Relaxed structures: In0.625Al0.1875Ga0.1875As/In0.4375Al0.375Ga0.1875As on InP(001)

Each layer is strained to the substrate's lattice, and an alloy is one quasirandom cell.

A superlattice of the two layers (Al16As48Ga8In24), relaxed in r2SCAN:
96
Lattice="8.3226 0 0 0 8.3226 0 0 0 35.2717" pbc="T T T"
Ga 4.198 4.195 0.702
In 8.285 4.195 0.71
Al 4.193 8.301 0.683
In 8.282 8.294 0.708
As 2.193 0.019 2.095
As 2.19 4.151 2.107
As 6.129 4.277 2.227
As 6.115 8.209 2.214
In 2.172 2.083 3.712
In 6.173 2.081 3.674
In 2.156 6.248 3.665
Al 6.168 6.246 3.701
As 8.232 6.246 5.033
As 8.315 2.082 5.156
As 4.253 6.253 5.27
As 4.197 2.084 5.394
Ga 4.195 4.205 6.695
In 8.287 4.204 6.675
Al 4.189 8.293 6.696
In 8.282 8.285 6.679
As 2.184 4.176 8.095
As 2.183 8.315 8.09
As 6.135 4.26 8.207
As 6.126 8.225 8.203
In 2.17 2.081 9.678
In 6.173 2.079 9.679
In 2.15 6.247 9.678
Ga 6.162 6.245 9.677
As 8.219 6.244 11.024
As 0.002 2.08 11.139
As 4.255 6.257 11.267
As 4.184 2.074 11.382
Ga 4.199 4.199 12.675
In 8.284 4.2 12.653
Al 4.196 8.294 12.711
In 8.282 8.285 12.66
As 2.181 4.188 14.065
As 2.167 8.298 14.094
As 6.138 4.254 14.184
As 6.148 8.228 14.213
In 2.138 2.094 15.641
In 6.193 2.092 15.681
In 2.133 6.229 15.692
Al 6.193 6.228 15.656
As 8.206 6.146 17.072
As 0.013 2.17 17.176
As 4.286 6.243 17.221
As 4.153 2.072 17.325
Al 4.197 4.185 18.608
Al 8.285 4.188 18.569
Al 4.198 8.291 18.627
In 8.28 8.29 18.61
As 2.074 4.262 19.887
As 6.248 4.148 20.02
As 2.182 8.218 20.014
As 6.131 0.011 20.148
In 2.111 2.116 21.431
Ga 2.113 6.2 21.406
Al 6.218 6.207 21.423
Al 6.212 2.114 21.48
As 0.007 6.234 22.712
As 4.163 6.126 22.82
As 8.235 2.075 22.868
As 4.25 2.186 22.976
Al 4.17 4.213 24.372
In 8.312 4.213 24.376
In 4.171 8.262 24.373
In 8.313 8.257 24.376
As 2.187 4.255 25.832
As 6.132 4.268 25.849
As 2.081 8.223 25.951
As 6.242 8.217 25.968
In 2.113 2.114 27.367
In 6.206 2.118 27.37
Ga 2.113 6.201 27.357
Ga 6.211 6.203 27.36
As 8.313 6.121 28.697
As 4.173 6.232 28.797
As 0 2.194 28.896
As 4.156 2.079 28.997
Al 4.174 8.268 30.245
In 8.3 8.264 30.242
Al 4.173 4.207 30.25
Al 8.305 4.214 30.268
As 2.094 4.274 31.591
As 6.222 4.187 31.663
As 2.185 8.218 31.667
As 6.126 8.307 31.742
In 2.134 2.104 33.097
Al 6.193 2.103 33.061
Ga 2.135 6.226 33.092
Al 6.201 6.228 33.086
As 8.205 2.084 34.447
As 0.002 6.244 34.357
As 4.173 6.233 34.54
As 4.286 2.098 34.631
